Computed properties of Fr2NaTl3Cl6 (Amm2)

This crystal was derived from FrTl2Cl3 (I4/mmm; itself a constructed crystal) by replacing 25% of the Tl by In in an ordered pattern, then replacing In by Na.

We optimised the atoms and lattice with plane-wave r2SCAN in our DFT code, keeping the symmetry. We then ran the hybrid HSE06 (VASP) on the result. For comparison we relaxed it with PBEsol (our DFT code).

Computing times, on virtual CPUs of a shared AMD EPYC server
Method | k-points | One run
r2SCAN (our DFT code) | 4×4×4 | 1.9 min on 1 CPU
PBEsol (our DFT code) | 4×4×4 | 89 s on 1 CPU
r2SCAN+rVV10 (our DFT code) | 4×4×4 | 38 s on 2 CPUs
HLE17 (VASP) | 4×4×4 | not given
HSE06 (VASP) | 2×2×2 | not given
HISS+SOC (our DFT code) | 2×2×2 | 2.7 min on 4 CPUs
One run is the wall time to compute the 12-atom cell from scratch, at fixed geometry with those k-points, plus any analysis of its bands, orbitals and charges, which differs between methods.

Spin-orbit coupling is left out of the properties listed below, though the crystal holds Tl.

data_Fr2NaTl3Cl6
_symmetry_space_group_name_H-M 'Amm2'
_symmetry_Int_Tables_number 38
_cell_length_a 6.498
_cell_length_b 6.624
_cell_length_c 20.921
_cell_angle_alpha 90
_cell_angle_beta 90
_cell_angle_gamma 90
loop_
_atom_site_label
_atom_site_fract_x
_atom_site_fract_y
_atom_site_fract_z
Cl1 0 0 0.5359
Cl2 0.5 0 0.9655
Cl3 0 0 0.1874
Cl4 0.5 0 0.6653
Cl5 0.5 0 0.3161
Cl6 0 0 0.8363
Na1 0 0 0.3137
Tl1 0.5 0 0.8215
Tl2 0.5 0 0.1739
Tl3 0 0 0.6808
Fr1 0 0 0.0103
Fr2 0.5 0 0.4932

At 0 K, r2SCAN finds it unstable, with imaginary vibration at the zone centre (down to 105i cm⁻¹).

Band gap (eV): r2SCAN gives 3.43, HSE06 gives 3.96, PBEsol gives 2.86
Formation energy (eV/atom): r2SCAN gives −1.583, PBEsol gives −1.372
Volume per atom (Å³): r2SCAN gives 37.52, PBEsol gives 35.99
Harmonic-mean electron mass (m_e): r2SCAN gives 0.574, PBEsol gives 0.516

In r2SCAN the gap is direct; the valence edge is mainly Cl p and Tl s; the conduction edge is mainly Tl p. The machine-learned potential PET-MAD-S 1.6 has no result, as it relaxes the crystal to another structure.